Relaxed structures: Pm-3m SrTiO3(100) on Pmc21 AlInN2(100) [wurtzite (11-20)]

2 cells of SrTiO3(100) on 1 of AlInN2(100), with [01-1] along [001]; the film is strained by +4.4% and −2.7% in the plane and −0.2% along its normal. The learned potential PET-MAD placed the film on the substrate, for up to three pairs of terminations. DFT then relaxed up to 6 Å on each side of the interface, with the rest of the substrate held and the rest of the film rigid, and the same atoms of each slab alone.

The interface (12 Al, 12 In, 24 N, 30 O, 10 Sr and 10 Ti atoms), relaxed in r2SCAN+rVV10:
98
Lattice="5.3682 0 0 0 5.7621 0 0 0 50.4" pbc="T T F"
N 1.823 2.096 6.514
N 4.508 3.668 6.512
Al 0.074 2.176 6.827
Al 2.759 3.588 6.828
In 2.658 0.976 8.098
In 5.342 4.79 8.099
N 4.833 1.093 8.22
N 2.15 4.671 8.221
N 1.902 2.084 9.809
N 4.587 3.679 9.808
Al 0.015 1.969 9.857
Al 2.7 3.794 9.856
In 2.688 1.014 11.469
N 4.87 1.093 11.469
In 0.004 4.748 11.469
N 2.185 4.669 11.469
Al 0.011 1.957 13.113
N 1.888 2.109 13.113
N 4.572 3.653 13.113
Al 2.695 3.805 13.113
In 2.688 1.014 14.758
N 4.87 1.093 14.758
In 0.004 4.748 14.758
N 2.185 4.669 14.758
Al 0.011 1.957 16.401
N 1.888 2.109 16.401
N 4.572 3.653 16.401
Al 2.695 3.805 16.401
In 2.688 1.014 18.045
N 4.87 1.093 18.045
In 0.004 4.748 18.045
N 2.185 4.669 18.045
Al 0.011 1.957 19.689
N 1.888 2.109 19.689
N 4.572 3.653 19.689
Al 2.695 3.805 19.689
N 4.849 1.092 21.303
N 2.165 4.67 21.302
In 2.67 1.008 21.351
In 5.354 4.753 21.351
Al 5.347 1.958 22.93
Al 2.662 3.803 22.93
N 1.857 2.107 23.008
N 4.54 3.653 23.008
N 4.785 1.051 24.456
N 2.098 4.71 24.456
In 2.598 1.055 24.699
In 5.281 4.706 24.698
Ti 5.128 1.541 26.339
O 3.263 2.551 26.276
O 0.578 3.211 26.282
Ti 2.444 4.223 26.338
O 1.26 0.445 26.498
O 3.942 5.316 26.491
O 4.926 1.531 28.34
O 2.247 4.211 28.343
Sr 2.352 1.477 28.455
Sr 5.039 4.333 28.453
O 3.609 0.008 30.272
Ti 5.018 1.499 30.286
O 0.996 2.815 30.335
O 3.677 2.917 30.339
Ti 2.334 4.365 30.284
O 0.923 5.723 30.275
Sr 2.297 1.442 32.237
O 4.981 1.442 32.237
O 2.297 4.323 32.237
Sr 4.981 4.323 32.237
O 0.955 0.001 34.184
O 3.639 0.001 34.184
Ti 4.981 1.442 34.184
O 0.955 2.882 34.184
O 3.639 2.882 34.184
Ti 2.297 4.323 34.184
Sr 2.297 1.442 36.131
O 4.981 1.442 36.131
O 2.297 4.323 36.131
Sr 4.981 4.323 36.131
O 0.955 0.001 38.077
O 3.639 0.001 38.077
Ti 4.981 1.442 38.077
O 0.955 2.882 38.077
O 3.639 2.882 38.077
Ti 2.297 4.323 38.077
Sr 2.302 1.448 39.959
O 4.98 1.437 40.003
O 2.296 4.318 40.003
Sr 4.986 4.33 39.959
O 0.956 0.001 41.961
Ti 4.992 1.452 42.007
O 0.954 2.878 41.962
O 3.64 2.882 41.961
Ti 2.308 4.334 42.007
O 3.638 5.759 41.962
Sr 2.307 1.455 43.679
Sr 4.991 4.336 43.679
O 4.978 1.433 43.898
O 2.293 4.314 43.898

The strained slab of Pm-3m SrTiO3(100) alone (30 O, 10 Sr and 10 Ti atoms), relaxed in r2SCAN+rVV10:
50
Lattice="5.3682 0 0 0 5.7621 0 0 0 30.72" pbc="T T F"
O 0.956 2.804 6.631
O 3.643 2.805 6.632
O 0.959 5.686 6.632
O 3.64 5.686 6.632
Ti 4.984 1.571 6.711
Ti 2.3 4.452 6.711
Sr 2.299 1.529 8.444
Sr 4.983 4.41 8.444
O 4.984 1.395 8.549
O 2.3 4.276 8.549
Ti 4.983 1.552 10.509
O 0.964 2.834 10.499
O 3.635 2.834 10.499
Ti 2.299 4.433 10.509
O 0.951 5.715 10.499
O 3.648 5.715 10.498
Sr 2.299 1.439 12.433
O 4.983 1.439 12.433
O 2.299 4.32 12.433
Sr 4.983 4.32 12.433
Ti 4.983 1.439 14.38
O 0.957 2.88 14.38
O 3.641 2.88 14.38
Ti 2.299 4.32 14.38
O 0.957 5.761 14.38
O 3.641 5.761 14.38
Sr 2.299 1.439 16.326
O 4.983 1.439 16.326
O 2.299 4.32 16.326
Sr 4.983 4.32 16.326
Ti 4.983 1.439 18.273
O 0.957 2.88 18.273
O 3.641 2.88 18.273
Ti 2.299 4.32 18.273
O 0.957 5.761 18.273
O 3.641 5.761 18.273
Sr 2.304 1.446 20.154
O 4.982 1.435 20.199
O 2.297 4.316 20.199
Sr 4.988 4.327 20.154
Ti 4.994 1.45 22.203
O 0.956 2.875 22.157
O 3.642 2.88 22.157
Ti 2.31 4.331 22.203
O 0.957 5.761 22.157
O 3.64 5.756 22.157
Sr 2.308 1.452 23.875
Sr 4.992 4.333 23.875
O 4.979 1.431 24.094
O 2.295 4.312 24.094

The interface (12 Al, 12 In, 24 N, 30 O, 10 Sr and 10 Ti atoms), relaxed in r2SCAN+rVV10:
98
Lattice="5.3682 0 0 0 5.7621 0 0 0 50.4" pbc="T T F"
In 2.756 0.914 6.647
N 4.811 1.071 6.606
N 2.125 4.695 6.608
In 0.07 4.851 6.645
Al 5.357 1.951 8.167
N 1.869 2.113 8.151
N 4.555 3.653 8.15
Al 2.674 3.813 8.167
In 2.675 1.01 9.83
N 4.859 1.095 9.834
N 2.175 4.669 9.835
In 5.359 4.753 9.831
Al 0.011 1.957 11.466
N 1.888 2.109 11.466
N 4.572 3.653 11.466
Al 2.695 3.805 11.466
In 2.688 1.014 13.11
N 4.87 1.093 13.11
In 0.004 4.748 13.11
N 2.185 4.669 13.11
Al 0.011 1.957 14.754
N 1.888 2.109 14.754
N 4.572 3.653 14.754
Al 2.695 3.805 14.754
In 2.688 1.014 16.398
N 4.87 1.093 16.398
In 0.004 4.748 16.398
N 2.185 4.669 16.398
Al 0.011 1.957 18.042
N 1.888 2.109 18.042
N 4.572 3.653 18.042
Al 2.695 3.805 18.042
In 2.688 1.014 19.686
N 4.87 1.093 19.686
In 0.004 4.748 19.686
N 2.185 4.669 19.686
Al 0.013 1.954 21.321
N 1.892 2.108 21.335
N 4.576 3.653 21.335
Al 2.697 3.807 21.321
N 4.856 1.056 22.935
N 2.172 4.704 22.936
In 2.695 1.023 22.989
In 0.011 4.737 22.99
Al 0.001 1.856 24.572
N 1.849 2.193 24.559
N 4.533 3.566 24.559
Al 2.685 3.903 24.572
O 0.132 0.479 25.881
O 2.816 5.279 25.881
Ti 2.15 1.387 26.311
Ti 4.834 4.372 26.311
O 3.423 2.615 26.695
O 0.739 3.143 26.695
O 1.926 1.095 28.253
Sr 4.801 1.468 28.334
Sr 2.116 4.291 28.334
O 4.61 4.662 28.253
O 3.357 2.817 30.11
O 0.673 2.937 30.11
Ti 2.082 1.396 30.196
Ti 4.766 4.367 30.197
O 0.61 0.021 30.322
O 3.294 5.733 30.322
O 2 1.438 32.146
Sr 4.684 1.438 32.146
Sr 2 4.319 32.146
O 4.684 4.319 32.146
Ti 2 1.438 34.093
O 0.658 2.878 34.093
O 3.342 2.878 34.093
Ti 4.684 4.319 34.093
O 0.658 5.759 34.093
O 3.342 5.759 34.093
O 2 1.438 36.039
Sr 4.684 1.438 36.039
Sr 2 4.319 36.039
O 4.684 4.319 36.039
Ti 2 1.438 37.986
O 0.658 2.878 37.986
O 3.342 2.878 37.986
Ti 4.684 4.319 37.986
O 0.658 5.759 37.986
O 3.342 5.759 37.986
O 1.999 1.433 39.912
Sr 4.689 1.445 39.868
Sr 2.005 4.326 39.868
O 4.683 4.315 39.912
Ti 2.011 1.449 41.916
O 0.658 2.878 41.87
O 3.341 2.874 41.871
Ti 4.696 4.33 41.916
O 0.657 5.755 41.871
O 3.343 5.76 41.87
Sr 4.694 1.451 43.588
Sr 2.01 4.332 43.588
O 1.996 1.43 43.807
O 4.681 4.311 43.807

The interface (12 Al, 12 In, 24 N, 30 O, 10 Sr and 10 Ti atoms), relaxed in r2SCAN+rVV10:
98
Lattice="5.3682 0 0 0 5.7621 0 0 0 50.4" pbc="T T F"
In 2.756 0.914 6.632
N 4.811 1.071 6.59
N 2.125 4.695 6.592
In 0.07 4.851 6.629
N 1.869 2.113 8.135
N 4.555 3.653 8.134
Al 5.357 1.951 8.151
Al 2.674 3.813 8.151
In 2.675 1.01 9.814
N 4.859 1.095 9.818
N 2.175 4.669 9.819
In 5.359 4.753 9.815
Al 0.011 1.957 11.45
N 1.888 2.109 11.45
N 4.572 3.653 11.45
Al 2.695 3.805 11.45
In 2.688 1.014 13.094
N 4.87 1.093 13.094
In 0.004 4.748 13.094
N 2.185 4.669 13.094
Al 0.011 1.957 14.738
N 1.888 2.109 14.738
N 4.572 3.653 14.738
Al 2.695 3.805 14.738
In 2.688 1.014 16.382
N 4.87 1.093 16.382
In 0.004 4.748 16.382
N 2.185 4.669 16.382
Al 0.011 1.957 18.026
N 1.888 2.109 18.026
N 4.572 3.653 18.026
Al 2.695 3.805 18.026
In 2.688 1.014 19.67
N 4.87 1.093 19.67
In 0.004 4.748 19.67
N 2.185 4.669 19.67
Al 0.013 1.949 21.31
N 1.89 2.115 21.31
N 4.574 3.647 21.31
Al 2.697 3.813 21.31
In 2.688 1.042 22.974
N 4.862 1.046 22.95
In 0.004 4.719 22.974
N 2.178 4.716 22.951
Al 0.037 1.977 24.511
N 1.847 2.177 24.538
N 4.531 3.585 24.538
Al 2.721 3.785 24.511
O 5.14 1.27 26.296
O 2.456 4.49 26.296
Sr 2.568 1.328 26.614
Sr 5.252 4.438 26.614
Ti 5.252 1.457 28.277
O 1.164 2.872 28.258
O 3.848 2.88 28.26
Ti 2.568 4.328 28.279
O 1.2 0.041 28.407
O 3.884 5.711 28.407
O 5.184 1.498 30.238
O 2.499 4.255 30.238
Sr 2.525 1.458 30.276
Sr 5.21 4.314 30.278
Ti 5.196 1.439 32.175
O 1.17 2.88 32.175
O 3.854 2.88 32.175
Ti 2.512 4.32 32.175
O 1.17 5.761 32.175
O 3.854 5.761 32.175
Sr 2.512 1.439 34.121
O 5.196 1.439 34.121
O 2.512 4.32 34.121
Sr 5.196 4.32 34.121
Ti 5.196 1.439 36.068
O 1.17 2.88 36.068
O 3.854 2.88 36.068
Ti 2.512 4.32 36.068
O 1.17 5.761 36.068
O 3.854 5.761 36.068
Sr 2.512 1.439 38.015
O 5.196 1.439 38.015
O 2.512 4.32 38.015
Sr 5.196 4.32 38.015
Ti 5.195 1.55 39.934
O 1.176 2.831 39.948
O 3.848 2.832 39.947
Ti 2.511 4.431 39.934
O 1.163 5.713 39.947
O 3.86 5.712 39.948
O 5.198 1.395 41.893
O 2.514 4.276 41.893
Sr 2.512 1.546 41.993
Sr 5.196 4.427 41.993
Ti 5.196 1.574 43.73
Ti 2.511 4.455 43.73
O 1.171 2.809 43.821
O 3.857 2.809 43.818
O 1.173 5.69 43.818
O 3.855 5.69 43.821

The strained slab of Pm-3m SrTiO3(100) alone (30 O, 10 Sr and 10 Ti atoms), relaxed in r2SCAN+rVV10:
50
Lattice="5.3682 0 0 0 5.7621 0 0 0 30.72" pbc="T T F"
O 5.179 1.342 6.622
O 2.496 4.39 6.621
Sr 2.492 1.405 6.84
Sr 5.176 4.385 6.84
Ti 5.176 1.459 8.516
O 1.149 2.877 8.525
O 3.833 2.868 8.525
Ti 2.492 4.337 8.516
O 1.157 5.757 8.597
O 3.84 5.75 8.598
O 5.179 1.457 10.512
O 2.494 4.282 10.513
Sr 2.494 1.457 10.561
Sr 5.178 4.33 10.562
Ti 5.178 1.437 12.446
O 1.152 2.877 12.446
O 3.836 2.877 12.446
Ti 2.494 4.318 12.446
O 1.152 5.759 12.446
O 3.836 5.759 12.446
Sr 2.494 1.437 14.393
O 5.178 1.437 14.393
O 2.494 4.318 14.393
Sr 5.178 4.318 14.393
Ti 5.178 1.437 16.339
O 1.152 2.877 16.339
O 3.836 2.877 16.339
Ti 2.494 4.318 16.339
O 1.152 5.759 16.339
O 3.836 5.759 16.339
Sr 2.494 1.437 18.286
O 5.178 1.437 18.286
O 2.494 4.318 18.286
Sr 5.178 4.318 18.286
Ti 5.177 1.548 20.205
O 1.158 2.829 20.22
O 3.83 2.83 20.218
Ti 2.493 4.429 20.205
O 1.145 5.711 20.218
O 3.842 5.71 20.22
O 5.18 1.393 22.164
O 2.496 4.274 22.164
Sr 2.494 1.543 22.264
Sr 5.178 4.425 22.264
Ti 5.178 1.572 24.002
Ti 2.493 4.453 24.002
O 1.153 2.807 24.093
O 3.839 2.807 24.09
O 1.155 5.688 24.09
O 3.837 5.688 24.093
